Relaxed point defects in Cu2Te2Mg (R-3m)

Each is one defect in a periodic cell, named by the atoms that it adds and removes. Nearby atoms may have rearranged, and its site needn't be the most stable one. Unless it was free, the lattice is the bulk crystal's, which may come from another functional.

One Te vacancy (Cu20Mg10Te19, charge +2), loosely relaxed in r2SCAN:
49
Lattice="6.3921 -1.2302 -7.0059 -2.1307 11.0715 0 8.5228 -2.4603 7.0059" pbc="T T T"
Te 6.401 3.686 -5.304
Te 4.268 7.38 -5.231
Cu 6.348 -1.232 -4.686
Cu 6.493 6.149 -4.254
Cu 4.276 2.54 -4.214
Cu 8.527 2.565 -4.188
Cu 3.531 0.421 -2.874
Cu 9.309 0.457 -2.84
Cu 4.268 6.542 -2.847
Cu 8.564 7.373 -2.837
Cu 2.152 3.653 -2.7
Cu 6.398 3.666 -2.73
Te 6.467 6.145 -1.656
Te 10.675 6.155 -1.718
Te -0.054 9.815 -1.659
Te 10.706 -1.289 -1.647
Te 4.288 2.479 -1.596
Te 8.528 2.515 -1.589
Te 2.097 6.141 -1.596
Mg 12.807 -0.018 0.012
Mg 8.734 0.11 0.008
Mg 4.258 7.152 0.015
Mg 8.606 7.336 0.017
Mg 4.017 0.115 0.066
Mg 2.117 3.655 0.067
Mg 6.417 3.73 0.084
Mg 10.705 3.743 0.061
Mg -0.07 7.373 0.062
Te 6.341 8.642 1.481
Te 6.414 1.174 1.571
Te 2.172 8.648 1.567
Te 12.754 -2.44 1.728
Te 10.69 1.256 1.715
Te 4.286 4.887 1.738
Te 8.539 4.945 1.731
Te 2.095 1.255 1.805
Cu 8.541 -0.003 2.709
Cu 4.284 7.432 2.71
Cu 8.389 7.435 2.737
Cu 4.359 0.003 2.762
Cu 6.44 3.636 2.785
Cu 10.612 3.684 2.799
Cu 6.374 8.667 4.05
Cu 6.372 1.215 4.175
Cu 4.306 4.884 4.326
Cu 8.5 4.868 4.308
Te 8.52 0.004 5.293
Te 6.396 3.651 5.364
Mg 8.487 -2.433 6.791

One Te vacancy (Cu20Mg10Te19, charge -2), loosely relaxed in r2SCAN:
49
Lattice="6.3921 -1.2302 -7.0059 -2.1307 11.0715 0 8.5228 -2.4603 7.0059" pbc="T T T"
Mg 6.532 -1.147 -6.829
Te 6.388 3.732 -5.376
Te 4.289 7.482 -5.261
Cu 4.297 2.515 -4.279
Cu 6.416 6.221 -4.309
Cu 8.53 2.574 -4.186
Cu 7.073 0.644 -3.004
Cu 4.706 0.25 -2.871
Cu 6.426 3.313 -2.818
Cu 2.065 3.725 -2.774
Cu 8.621 7.17 -2.784
Cu 4.351 7.229 -2.671
Cu 4.11 9.627 -2.053
Te 10.574 -1.332 -1.842
Te 6.492 6.023 -1.724
Te 10.774 6.072 -1.704
Te 0.224 9.883 -1.707
Te 8.583 2.375 -1.58
Te 4.179 2.533 -1.644
Te 2.151 6.13 -1.63
Mg 8.142 -0.404 -0.64
Mg 4.74 -0.105 -0.289
Mg 4.333 7.757 -0.153
Mg 12.656 -0.139 -0.079
Mg 8.577 7.416 -0.06
Mg 2.053 3.616 0.036
Mg 6.398 3.699 -0.047
Mg 10.802 3.697 0.035
Mg -0.011 7.478 -0.02
Te 12.805 -2.46 1.591
Te 6.48 1.246 1.565
Te 10.719 1.248 1.636
Te 4.243 4.995 1.647
Te 2.167 8.685 1.621
Te 8.559 4.93 1.661
Te 6.449 8.645 1.665
Te 2.097 1.309 1.802
Cu 4.314 0.148 2.494
Cu 8.611 0.064 2.561
Cu 6.33 3.802 2.698
Cu 8.542 7.369 2.711
Cu 4.275 7.451 2.67
Cu 10.681 3.67 2.791
Cu 6.317 1.134 4.178
Cu 4.275 4.773 4.235
Cu 8.625 4.938 4.254
Cu 6.536 8.507 4.34
Te 8.491 -0.051 5.22
Te 6.457 3.635 5.281

One Te vacancy (Cu20Mg10Te19, charge -1, atomic moments summing to 0.5 μB), loosely relaxed in r2SCAN:
49
Lattice="6.3921 -1.2302 -7.0059 -2.1307 11.0715 0 8.5228 -2.4603 7.0059" pbc="T T T"
Te 6.378 3.717 -5.394
Te 4.293 7.491 -5.285
Cu 6.403 6.192 -4.351
Cu 4.293 2.484 -4.261
Cu 8.509 2.563 -4.206
Cu 7.033 0.656 -2.965
Cu 4.589 0.128 -2.813
Cu 6.415 3.355 -2.827
Cu 2.146 3.712 -2.78
Cu 8.643 7.26 -2.795
Cu 4.313 7.161 -2.728
Cu 4.157 9.613 -2.014
Te 10.576 -1.295 -1.796
Te 6.491 6.081 -1.758
Te 2.147 6.146 -1.656
Te 10.769 6.102 -1.702
Te 0.204 9.887 -1.72
Te 8.567 2.418 -1.6
Te 4.227 2.482 -1.64
Mg 8.214 -0.278 -0.485
Mg 4.698 -0.125 -0.203
Mg 12.7 -0.121 -0.06
Mg 8.603 7.431 -0.058
Mg 4.325 7.594 -0.114
Mg 2.055 3.572 0.039
Mg 6.42 3.734 -0.047
Mg 10.822 3.699 0.019
Mg -0.035 7.477 -0.041
Mg 0.157 0.113 0.147
Te 12.845 -2.466 1.628
Te 10.712 1.242 1.624
Te 6.454 1.268 1.589
Te 8.576 4.937 1.636
Te 4.24 4.976 1.61
Te 6.424 8.614 1.632
Te 2.177 8.666 1.604
Te 2.077 1.283 1.857
Cu 8.583 0.031 2.479
Cu 4.305 0.117 2.564
Cu 6.359 3.852 2.684
Cu 4.28 7.421 2.7
Cu 8.56 7.377 2.699
Cu 10.698 3.656 2.766
Cu 6.314 1.143 4.203
Cu 4.277 4.84 4.203
Cu 8.593 4.941 4.226
Cu 6.503 8.529 4.301
Te 8.52 -0.028 5.188
Te 6.443 3.654 5.262

One Te vacancy (Cu20Mg10Te19, charge -3, atomic moments summing to 0.4 μB), loosely relaxed in r2SCAN:
49
Lattice="6.3921 -1.2302 -7.0059 -2.1307 11.0715 0 8.5228 -2.4603 7.0059" pbc="T T T"
Mg 6.543 -1.15 -6.792
Te 6.391 3.72 -5.377
Te 4.307 7.439 -5.316
Cu 4.299 2.48 -4.272
Cu 6.423 6.2 -4.293
Cu 8.522 2.576 -4.185
Cu 7 0.687 -3.03
Cu 4.638 0.149 -2.922
Cu 6.419 3.352 -2.808
Cu 2.054 3.694 -2.786
Cu 8.613 7.146 -2.782
Cu 4.268 7.271 -2.704
Cu 6.307 -1.448 -2.135
Te 10.551 -1.333 -1.853
Te 6.461 6.043 -1.714
Te 10.759 6.071 -1.698
Te 0.285 9.876 -1.65
Te 8.59 2.406 -1.579
Te 4.186 2.502 -1.648
Te 2.139 6.081 -1.636
Mg 8.139 -0.373 -0.643
Mg 5.017 -0.142 -0.359
Mg 4.371 7.897 -0.201
Mg 12.654 -0.144 -0.081
Mg 2.051 3.581 0.016
Mg 6.398 3.714 -0.038
Mg 10.806 3.705 0.018
Mg 8.522 7.431 -0.038
Mg 0.011 7.455 -0.017
Te 12.771 -2.473 1.538
Te 10.715 1.243 1.622
Te 6.474 1.324 1.648
Te 4.231 5.006 1.624
Te 2.17 8.691 1.627
Te 8.562 4.94 1.67
Te 6.449 8.634 1.744
Te 2.096 1.322 1.807
Cu 4.313 0.148 2.467
Cu 8.592 0.078 2.532
Cu 6.312 3.835 2.714
Cu 4.248 7.434 2.657
Cu 10.705 3.672 2.788
Cu 8.517 7.363 2.795
Cu 6.283 1.153 4.235
Cu 4.273 4.81 4.21
Cu 8.63 4.941 4.262
Cu 6.574 8.421 4.43
Te 8.486 -0.078 5.22
Te 6.45 3.648 5.294

One Cu vacancy (Cu19Mg10Te20, charge -1), relaxed in r2SCAN:
49
Lattice="6.3921 -1.2302 -7.0059 -2.1307 11.0715 0 8.5228 -2.4603 7.0059" pbc="T T T"
Mg 6.398 -1.232 -6.783
Te 6.405 3.685 -5.349
Te 4.264 7.357 -5.345
Cu 4.266 2.492 -4.291
Cu 8.53 2.467 -4.238
Cu 6.388 6.153 -4.237
Cu 4.199 -0.013 -2.752
Cu 8.554 0.026 -2.802
Cu 2.106 3.674 -2.759
Cu 6.419 3.666 -2.768
Cu 4.25 7.31 -2.753
Cu 8.533 7.324 -2.724
Te 6.392 -1.228 -1.843
Te 10.632 -1.243 -1.703
Te 4.273 2.463 -1.711
Te 8.534 2.453 -1.657
Te 2.128 6.141 -1.654
Te 10.659 6.133 -1.653
Te 6.391 6.153 -1.652
Te -0.002 9.822 -1.63
Mg 8.416 -0.08 -0.051
Mg 12.746 -0.058 -0.003
Mg 4.337 -0.007 -0.036
Mg 2.169 3.653 0.001
Mg 6.39 3.706 -0.013
Mg 10.71 3.675 0.01
Mg -0.052 7.362 0.015
Mg 8.544 7.423 0.031
Mg 4.257 7.526 -0.028
Te 2.16 1.243 1.619
Te 12.785 -2.459 1.666
Te 6.396 1.246 1.668
Te 10.632 1.224 1.657
Te 8.538 4.935 1.676
Te 4.254 4.962 1.655
Te 2.12 8.624 1.684
Te 6.391 8.612 1.725
Cu 4.254 0.035 2.712
Cu 8.521 0.026 2.733
Cu 6.378 3.756 2.717
Cu 10.666 3.702 2.765
Cu 4.24 7.409 2.752
Cu 8.552 7.389 2.798
Cu 4.271 4.897 4.245
Cu 6.4 1.168 4.262
Cu 8.53 4.911 4.265
Cu 6.397 8.575 4.372
Te 8.524 -0.022 5.336
Te 6.396 3.648 5.299

One Mg vacancy (Cu20Mg9Te20, charge -2), loosely relaxed in r2SCAN:
49
Lattice="6.3921 -1.2302 -7.0059 -2.1307 11.0715 0 8.5228 -2.4603 7.0059" pbc="T T T"
Te 6.394 3.688 -5.331
Te 4.26 7.446 -5.328
Cu 6.382 -1.191 -4.321
Cu 4.218 2.401 -4.293
Cu 8.543 2.402 -4.251
Cu 6.3 6.157 -4.251
Cu 4.177 -0.06 -2.792
Cu 8.588 0.018 -2.782
Cu 2.046 3.672 -2.787
Cu 4.247 7.273 -2.751
Cu 6.401 3.652 -2.746
Cu 8.566 7.26 -2.711
Te 6.397 -1.234 -1.707
Te 10.682 -1.248 -1.702
Te 4.251 2.457 -1.695
Te 8.541 2.462 -1.659
Te 6.402 6.137 -1.651
Te 10.695 6.153 -1.653
Te 2.118 6.129 -1.64
Te -0.033 9.849 -1.645
Mg 12.834 -0.056 -0.027
Mg 4.206 -0.009 -0.036
Mg 8.534 -0.046 -0.022
Mg 2.085 3.618 -0.015
Mg 6.394 3.689 -0.005
Mg 10.707 3.76 0.004
Mg -0.044 7.436 0.015
Mg 4.254 7.428 0.012
Mg 8.584 7.388 0.027
Te 12.824 -2.468 1.635
Te 2.086 1.222 1.644
Te 6.387 1.242 1.642
Te 10.671 1.251 1.626
Te 4.245 4.917 1.65
Te 8.542 4.922 1.685
Te 2.102 8.629 1.696
Te 6.395 8.612 1.692
Cu 4.217 0.12 2.704
Cu 8.544 0.108 2.737
Cu 6.391 3.728 2.733
Cu 10.748 3.708 2.771
Cu 4.199 7.364 2.774
Cu 8.615 7.437 2.781
Cu 6.487 1.221 4.241
Cu 4.245 4.975 4.242
Cu 8.58 4.98 4.28
Cu 6.402 8.572 4.312
Te 8.533 -0.057 5.313
Te 6.4 3.689 5.318

One Mg vacancy (Cu20Mg9Te20, charge -1, atomic moments summing to 0.8 μB), relaxed in r2SCAN:
49
Lattice="6.3921 -1.2302 -7.0059 -2.1307 11.0715 0 8.5228 -2.4603 7.0059" pbc="T T T"
Te 6.379 3.697 -5.326
Te 4.241 7.455 -5.326
Cu 6.336 -1.176 -4.354
Cu 4.211 2.428 -4.301
Cu 6.288 6.171 -4.261
Cu 8.522 2.417 -4.249
Cu 4.256 -0.087 -2.784
Cu 8.627 0.009 -2.768
Cu 2.076 3.669 -2.771
Cu 6.436 3.643 -2.745
Cu 4.276 7.238 -2.75
Cu 8.6 7.242 -2.706
Te 10.699 -1.266 -1.709
Te 6.422 -1.25 -1.732
Te 4.269 2.447 -1.705
Te 8.562 2.455 -1.653
Te 2.131 6.132 -1.652
Te 6.424 6.135 -1.662
Te 10.734 6.149 -1.666
Te 0.009 9.84 -1.663
Mg 4.21 0.016 -0.029
Mg 8.54 -0.036 -0.015
Mg 12.835 -0.047 -0.027
Mg 2.084 3.629 -0.012
Mg 6.395 3.69 -0.007
Mg 10.708 3.75 0
Mg -0.044 7.427 0.015
Mg 4.25 7.417 0.005
Mg 8.58 7.364 0.019
Te 10.658 1.246 1.635
Te 4.226 4.925 1.645
Te 12.78 -2.463 1.652
Te 2.055 1.229 1.659
Te 6.363 1.246 1.651
Te 8.524 4.932 1.693
Te 2.09 8.648 1.699
Te 6.369 8.63 1.722
Cu 4.189 0.137 2.698
Cu 8.511 0.144 2.74
Cu 6.352 3.737 2.73
Cu 10.716 3.709 2.755
Cu 4.161 7.372 2.76
Cu 8.533 7.464 2.775
Cu 4.268 4.96 4.24
Cu 6.5 1.208 4.251
Cu 8.581 4.951 4.288
Cu 6.452 8.555 4.345
Te 8.55 -0.073 5.314
Te 6.412 3.682 5.313

One interstitial Te atom (Cu20Mg10Te21, charge -2), loosely relaxed in r2SCAN:
51
Lattice="6.3921 -1.2302 -7.0059 -2.1307 11.0715 0 8.5228 -2.4603 7.0059" pbc="T T T"
Te 5.894 3.832 -5.763
Te 4.242 7.484 -5.385
Cu 6.421 6.39 -4.458
Cu 6.363 -1.164 -4.234
Cu 4.22 2.369 -4.218
Te 8.65 4.239 -3.837
Cu 9.107 1.797 -3.568
Cu 6.016 4.057 -3.211
Cu 8.463 -0.382 -2.753
Cu 8.54 7.384 -2.848
Cu 4.012 7.487 -2.798
Cu 4.241 0.117 -2.74
Cu 2.153 3.654 -2.239
Te 6.31 6.392 -1.881
Te 4.407 2.523 -1.697
Te 2.047 6.204 -1.671
Te -0.025 9.948 -1.675
Te 10.574 -1.353 -1.563
Te 6.302 -1.219 -1.643
Te 10.681 6.236 -1.506
Te 8.712 1.964 -1.071
Mg 6.785 3.825 -0.599
Mg 10.759 3.642 -0.126
Mg -0.079 7.51 -0.129
Mg 14.831 -3.579 0.042
Mg 4.306 0.204 0.034
Mg 8.496 7.296 -0.006
Mg 4.204 7.39 -0.003
Mg 12.345 0.082 0.055
Mg 8.429 -0.297 0.283
Mg 2.098 4.089 0.668
Te 4.802 4.817 0.967
Te 8.689 4.901 1.609
Te 2.151 8.811 1.563
Te 12.742 -2.451 1.69
Te 2.116 1.305 1.658
Te 6.399 1.188 1.815
Te 6.362 8.429 1.781
Te 10.552 1.158 2.048
Cu 6.632 3.685 2.483
Cu 10.763 3.687 2.7
Cu 8.629 7.278 2.76
Cu 4.253 0.158 2.86
Cu 4.127 7.497 2.916
Cu 8.401 -0.119 2.954
Cu 4.676 4.822 3.515
Cu 8.459 4.978 4.191
Cu 6.335 1.051 4.389
Cu 6.329 8.752 4.351
Te 6.296 3.721 5.118
Te 8.482 0.063 5.509

One interstitial Te atom (Cu20Mg10Te21, charge -1, atomic moments summing to 0.7 μB), loosely relaxed in r2SCAN:
51
Lattice="6.3921 -1.2302 -7.0059 -2.1307 11.0715 0 8.5228 -2.4603 7.0059" pbc="T T T"
Te 5.89 3.786 -5.736
Te 4.258 7.468 -5.355
Cu 6.46 6.431 -4.389
Cu 6.378 -1.156 -4.246
Cu 4.214 2.363 -4.216
Te 8.507 4.27 -3.977
Cu 9.111 1.879 -3.67
Cu 5.97 4.04 -3.173
Cu 8.491 -0.32 -2.751
Cu 4.234 0.104 -2.753
Cu 8.552 7.297 -2.816
Cu 4.029 7.487 -2.773
Cu 2.108 3.666 -2.301
Te 6.304 6.329 -1.807
Te 6.315 -1.191 -1.663
Te 4.365 2.52 -1.685
Te -0.019 9.939 -1.671
Te 10.595 -1.391 -1.623
Te 10.709 6.104 -1.614
Te 2.058 6.208 -1.639
Te 8.724 2.04 -1.181
Mg 6.732 3.728 -0.417
Mg -0.049 7.509 -0.084
Mg 14.844 -3.631 0.014
Mg 12.371 -0.019 0.039
Mg 4.297 0.2 0.019
Mg 10.792 3.542 -0.013
Mg 8.516 7.245 -0.018
Mg 4.218 7.442 -0.016
Mg 8.481 -0.247 0.227
Mg 2.091 4.027 0.535
Te 4.754 4.883 1.117
Te 8.69 4.892 1.639
Te 2.163 8.848 1.584
Te 12.741 -2.479 1.669
Te 2.107 1.31 1.652
Te 6.409 1.22 1.776
Te 6.404 8.489 1.759
Te 10.573 1.148 2.019
Cu 6.582 3.721 2.562
Cu 4.261 0.222 2.814
Cu 10.765 3.683 2.76
Cu 8.611 7.293 2.759
Cu 4.161 7.486 2.792
Cu 8.394 -0.095 2.928
Cu 4.633 5.028 3.71
Cu 8.476 4.987 4.223
Cu 6.325 8.731 4.334
Cu 6.326 1.088 4.353
Te 6.323 3.702 5.158
Te 8.455 0.03 5.482

One interstitial Mg atom (Cu20Mg11Te20, charge +2), relaxed in r2SCAN:
51
Lattice="6.3921 -1.2302 -7.0059 -2.1307 11.0715 0 8.5228 -2.4603 7.0059" pbc="T T T"
Te 4.213 7.415 -5.361
Te 6.381 3.697 -5.32
Cu 8.491 2.343 -4.333
Cu 4.245 2.468 -4.257
Cu 6.251 6.227 -4.322
Cu 6.388 -1.206 -4.242
Mg 8.522 4.918 -3.506
Cu 4.258 -0.037 -2.77
Cu 8.493 -0.034 -2.764
Cu 2.084 3.68 -2.769
Cu 4.232 7.362 -2.778
Cu 6.289 3.574 -2.719
Cu 8.552 7.491 -2.666
Te 6.391 -1.236 -1.668
Te 10.635 -1.194 -1.665
Te 4.221 2.444 -1.669
Te 8.537 2.444 -1.72
Te 2.139 6.144 -1.657
Te 6.396 6.136 -1.708
Te 10.665 6.133 -1.696
Te 0.008 9.835 -1.663
Mg 2.096 3.661 -0.051
Mg 0.041 0.042 0.003
Mg 4.294 0.03 -0.025
Mg 8.501 -0.031 0.021
Mg 12.742 -0.048 -0.009
Mg 6.403 3.645 0.014
Mg 10.672 3.648 0.036
Mg -0.01 7.421 -0.045
Mg 4.247 7.413 -0.023
Mg 8.548 7.395 0.046
Te 8.515 4.923 1.646
Te 12.802 -2.455 1.665
Te 2.151 1.192 1.66
Te 6.401 1.232 1.671
Te 10.652 1.233 1.665
Te 4.256 4.92 1.691
Te 2.124 8.615 1.718
Te 6.429 8.613 1.659
Cu 4.378 7.462 2.706
Cu 4.297 0.036 2.755
Cu 8.546 0.023 2.754
Cu 6.411 3.707 2.779
Cu 10.641 3.708 2.77
Cu 8.558 7.383 2.777
Cu 6.381 1.207 4.247
Cu 8.543 4.907 4.222
Cu 6.418 8.584 4.246
Cu 4.411 4.837 4.301
Te 8.498 -0.015 5.327
Te 6.443 3.653 5.36

Te in place of one Mg atom (Cu20Mg9Te21, charge +2), relaxed in r2SCAN:
50
Lattice="6.3921 -1.2302 -7.0059 -2.1307 11.0715 0 8.5228 -2.4603 7.0059" pbc="T T T"
Te 6.379 3.7 -5.372
Te 4.312 7.32 -5.227
Cu 8.509 2.6 -4.273
Cu 6.556 6.118 -4.278
Cu 4.302 2.503 -4.243
Cu 6.431 -1.197 -4.144
Cu 2.15 3.722 -2.753
Cu 6.398 3.676 -2.776
Cu 8.451 7.395 -2.784
Cu 8.435 -0.046 -2.699
Cu 4.42 0.069 -2.69
Cu 4.236 7.417 -2.674
Te 10.595 6.076 -1.777
Te 0.066 9.843 -1.776
Te 10.613 -1.253 -1.65
Te 4.253 2.496 -1.659
Te 8.524 2.472 -1.707
Te 6.375 6.138 -1.704
Te 2.113 6.174 -1.675
Te 6.383 -1.22 -1.587
Mg 8.519 7.31 -0.054
Mg 12.769 -0.032 -0.001
Mg 4.273 0.072 0.045
Mg 8.542 0.084 -0.008
Mg 2.098 3.727 -0.012
Mg 6.397 3.691 -0.005
Mg 10.694 3.659 -0.003
Mg 4.25 7.305 -0.003
Mg 0.026 7.412 -0.01
Te 8.536 4.884 1.648
Te 2.178 8.637 1.641
Te 6.416 8.604 1.572
Te 6.414 1.248 1.695
Te 10.683 1.213 1.662
Te 4.273 4.913 1.688
Te 12.723 -2.46 1.766
Te 2.203 1.313 1.771
Cu 8.557 -0.028 2.665
Cu 10.644 3.664 2.739
Cu 8.37 7.312 2.682
Cu 4.359 7.432 2.689
Cu 4.338 -0.014 2.779
Cu 6.39 3.706 2.77
Cu 6.366 8.576 4.128
Cu 8.493 4.873 4.23
Cu 6.242 1.263 4.265
Cu 4.294 4.796 4.255
Te 8.486 0.058 5.218
Te 6.415 3.68 5.364
Te 6.396 8.602 7

Te in place of one Mg atom (Cu20Mg9Te21, charge +1, atomic moments summing to 0.7 μB), loosely relaxed in r2SCAN:
50
Lattice="6.3921 -1.2302 -7.0059 -2.1307 11.0715 0 8.5228 -2.4603 7.0059" pbc="T T T"
Te 6.41 3.681 -5.362
Te 4.319 7.301 -5.204
Cu 4.313 2.484 -4.267
Cu 6.544 6.106 -4.264
Cu 6.498 -1.2 -4.196
Cu 8.546 2.597 -4.214
Cu 2.13 3.732 -2.778
Cu 6.415 3.673 -2.77
Cu 8.41 7.388 -2.818
Cu 4.4 0.071 -2.696
Cu 4.194 7.39 -2.659
Cu 8.489 -0.023 -2.615
Te 10.485 6.041 -1.882
Te 0.047 9.855 -1.769
Te 4.246 2.498 -1.68
Te 6.356 6.139 -1.687
Te 2.087 6.157 -1.651
Te 10.649 -1.27 -1.62
Te 6.37 -1.225 -1.615
Te 8.518 2.471 -1.643
Mg 8.534 7.293 -0.064
Mg 8.55 0.043 0.01
Mg 12.792 -0.034 -0.013
Mg 2.099 3.661 0.004
Mg 6.398 3.691 -0.004
Mg 10.693 3.725 -0.018
Mg 4.244 7.343 -0.021
Mg 0.007 7.414 0
Mg 4.256 0.09 0.054
Te 10.71 1.229 1.636
Te 4.274 4.909 1.63
Te 6.423 8.611 1.602
Te 2.144 8.656 1.613
Te 6.433 1.244 1.675
Te 8.548 4.886 1.67
Te 12.748 -2.472 1.757
Te 2.309 1.348 1.873
Cu 8.599 0.002 2.647
Cu 4.306 7.403 2.605
Cu 8.394 7.314 2.683
Cu 4.377 -0.004 2.811
Cu 6.375 3.709 2.764
Cu 10.667 3.653 2.76
Cu 4.247 4.792 4.204
Cu 6.299 8.579 4.181
Cu 6.257 1.275 4.252
Cu 8.482 4.897 4.255
Te 8.48 0.077 5.194
Te 6.382 3.701 5.354
Te 6.393 8.606 7.001

Cu in place of one Te atom (Cu21Mg10Te19, charge +1), relaxed in r2SCAN:
50
Lattice="6.3921 -1.2302 -7.0059 -2.1307 11.0715 0 8.5228 -2.4603 7.0059" pbc="T T T"
Te 6.378 3.696 -5.339
Te 4.259 7.416 -5.266
Cu 8.53 2.506 -4.279
Cu 6.391 6.131 -4.305
Cu 4.233 2.518 -4.237
Cu 6.394 -1.224 -4.126
Cu 8.598 7.375 -2.752
Cu 4.428 -0.073 -2.675
Cu 8.332 -0.088 -2.667
Cu 2.136 3.663 -2.733
Cu 6.351 3.704 -2.744
Cu 4.281 7.504 -2.687
Cu 6.38 -1.26 -1.717
Te 10.568 -1.252 -1.664
Te 4.273 2.41 -1.653
Te 8.469 2.427 -1.697
Te 10.693 6.136 -1.659
Te 2.17 6.185 -1.698
Te 6.407 6.211 -1.723
Te 0.095 9.827 -1.684
Mg 0.054 -0.002 0.035
Mg 4.339 -0.026 0.029
Mg 8.444 0.003 0.024
Mg 12.757 -0.008 0.028
Mg 2.117 3.688 0.008
Mg 6.376 3.729 -0.004
Mg 10.63 3.663 -0.009
Mg 0.014 7.376 -0.02
Mg 4.273 7.418 0.016
Mg 8.534 7.378 0.005
Te 4.247 4.94 1.648
Te 2.162 8.62 1.639
Te 10.637 1.218 1.679
Te 6.385 1.252 1.693
Te 8.51 4.932 1.655
Te 6.384 8.629 1.659
Te 12.811 -2.461 1.755
Te 2.123 1.216 1.766
Cu 10.626 3.667 2.716
Cu 8.512 7.393 2.743
Cu 4.304 0.005 2.761
Cu 8.518 0.014 2.766
Cu 6.366 3.784 2.758
Cu 4.272 7.402 2.773
Cu 4.258 4.9 4.236
Cu 8.515 4.899 4.244
Cu 6.339 1.159 4.309
Cu 6.444 8.581 4.273
Te 8.514 -0.019 5.349
Te 6.383 3.68 5.341

Cu in place of one Te atom (Cu21Mg10Te19, charge -1), relaxed in r2SCAN:
50
Lattice="6.3921 -1.2302 -7.0059 -2.1307 11.0715 0 8.5228 -2.4603 7.0059" pbc="T T T"
Te 6.365 3.692 -5.364
Te 4.258 7.49 -5.129
Cu 6.362 -1.075 -4.326
Cu 4.231 2.53 -4.24
Cu 8.541 2.561 -4.181
Cu 6.351 6.097 -4.229
Cu 4.943 0.303 -2.864
Cu 7.355 0.607 -2.92
Cu 6.421 3.466 -2.795
Cu 2.17 3.707 -2.761
Cu 8.605 7.271 -2.67
Cu 4.302 7.112 -2.585
Cu 6.385 -1.448 -1.906
Te 10.527 -1.286 -1.735
Te 8.545 2.419 -1.556
Te 4.241 2.451 -1.627
Te 2.128 6.128 -1.572
Te 6.465 6.061 -1.642
Te 10.757 6.114 -1.633
Te 0.207 9.85 -1.606
Mg 8.179 -0.351 -0.333
Mg 4.747 -0.274 -0.196
Mg 12.68 -0.081 -0.045
Mg 0.157 0.134 0.002
Mg 2.061 3.618 0.023
Mg 6.371 3.693 0.011
Mg 8.538 7.396 0.017
Mg -0.02 7.466 0.05
Mg 4.284 7.796 -0.033
Mg 10.749 3.739 0.081
Te 12.726 -2.431 1.618
Te 6.421 1.24 1.651
Te 2.193 1.297 1.733
Te 10.683 1.262 1.651
Te 8.535 4.916 1.711
Te 4.229 4.962 1.672
Te 2.115 8.612 1.749
Te 6.433 8.581 1.749
Cu 8.575 0.02 2.496
Cu 4.323 0.034 2.632
Cu 10.641 3.65 2.844
Cu 6.326 3.792 2.762
Cu 8.509 7.332 2.82
Cu 4.252 7.39 2.751
Cu 6.237 1.187 4.255
Cu 4.259 4.854 4.258
Cu 8.587 4.914 4.307
Cu 6.54 8.511 4.343
Te 8.5 -0.001 5.2
Te 6.413 3.679 5.351

Cu in place of one Te atom (Cu21Mg10Te19, charge -3), loosely relaxed in r2SCAN:
50
Lattice="6.3921 -1.2302 -7.0059 -2.1307 11.0715 0 8.5228 -2.4603 7.0059" pbc="T T T"
Te 6.403 3.641 -5.315
Te 4.339 7.353 -5.2
Cu 6.283 -1.192 -4.273
Cu 4.285 2.439 -4.18
Cu 6.511 6.1 -4.237
Cu 8.553 2.471 -4.122
Cu 4.605 -0.141 -2.87
Cu 7.035 0.769 -2.863
Cu 2.905 8.245 -2.793
Cu 6.439 3.379 -2.74
Cu 2.181 3.643 -2.699
Cu 8.561 7.23 -2.728
Cu 6.508 -1.288 -1.83
Te 10.585 -1.292 -1.748
Te 10.762 6.105 -1.705
Te 4.264 2.362 -1.584
Te 6.407 6.091 -1.648
Te 8.663 2.495 -1.513
Te 2.183 6.012 -1.511
Te 0.214 9.872 -1.547
Mg 8.223 -0.213 -0.373
Mg 4.334 7.769 -0.369
Mg 5.006 -0.275 -0.205
Mg 12.706 -0.051 -0.025
Mg 6.419 3.729 -0.003
Mg 0.038 7.38 0.031
Mg 8.499 7.372 -0.021
Mg 0.115 -0.01 0.055
Mg 2.074 3.464 0.079
Mg 10.873 3.766 0.051
Te 12.714 -2.44 1.532
Te 6.451 1.303 1.737
Te 10.72 1.265 1.698
Te 4.23 4.918 1.679
Te 8.574 4.945 1.724
Te 2.186 8.61 1.688
Te 6.457 8.59 1.738
Te 2.123 1.229 1.844
Cu 8.591 0.023 2.536
Cu 4.329 0.036 2.613
Cu 4.297 7.378 2.615
Cu 6.341 3.817 2.737
Cu 10.694 3.694 2.86
Cu 8.544 7.4 2.87
Cu 6.336 1.098 4.311
Cu 4.356 4.816 4.267
Cu 8.849 5.03 4.297
Cu 6.576 8.457 4.352
Te 8.539 -0.075 5.244
Te 6.521 3.667 5.33

Cu in place of one Te atom (Cu21Mg10Te19, charge -2, atomic moments summing to 0.5 μB), relaxed in r2SCAN:
50
Lattice="6.3921 -1.2302 -7.0059 -2.1307 11.0715 0 8.5228 -2.4603 7.0059" pbc="T T T"
Te 6.405 3.654 -5.344
Te 4.327 7.374 -5.163
Cu 6.301 -1.181 -4.27
Cu 4.29 2.449 -4.216
Cu 6.486 6.085 -4.224
Cu 8.561 2.498 -4.144
Cu 7.025 0.785 -2.967
Cu 2.853 8.299 -2.883
Cu 4.594 -0.125 -2.848
Cu 6.442 3.409 -2.772
Cu 2.232 3.694 -2.695
Cu 8.561 7.243 -2.715
Cu 6.512 -1.273 -1.817
Te 10.581 -1.292 -1.74
Te 10.764 6.086 -1.706
Te 4.292 2.338 -1.619
Te 6.405 6.096 -1.644
Te 0.218 9.873 -1.554
Te 8.608 2.42 -1.525
Te 2.229 6.096 -1.517
Mg 8.26 -0.285 -0.279
Mg 4.396 7.787 -0.283
Mg 4.935 -0.305 -0.154
Mg 12.7 -0.045 -0.036
Mg 6.429 3.716 -0.011
Mg 0.05 7.384 0.041
Mg 8.52 7.351 -0.022
Mg 0.107 0.008 0.052
Mg 2.095 3.475 0.07
Mg 10.852 3.757 0.063
Te 12.722 -2.441 1.529
Te 6.445 1.273 1.724
Te 10.715 1.264 1.702
Te 4.232 4.905 1.663
Te 8.566 4.923 1.717
Te 2.187 8.59 1.704
Te 2.133 1.222 1.84
Te 6.479 8.569 1.764
Cu 8.59 0.013 2.545
Cu 4.331 0.014 2.634
Cu 4.308 7.357 2.631
Cu 6.325 3.782 2.732
Cu 10.67 3.687 2.859
Cu 8.585 7.375 2.866
Cu 6.322 1.137 4.304
Cu 4.307 4.804 4.259
Cu 8.807 5.017 4.3
Cu 6.58 8.479 4.367
Te 8.56 -0.04 5.24
Te 6.506 3.686 5.327
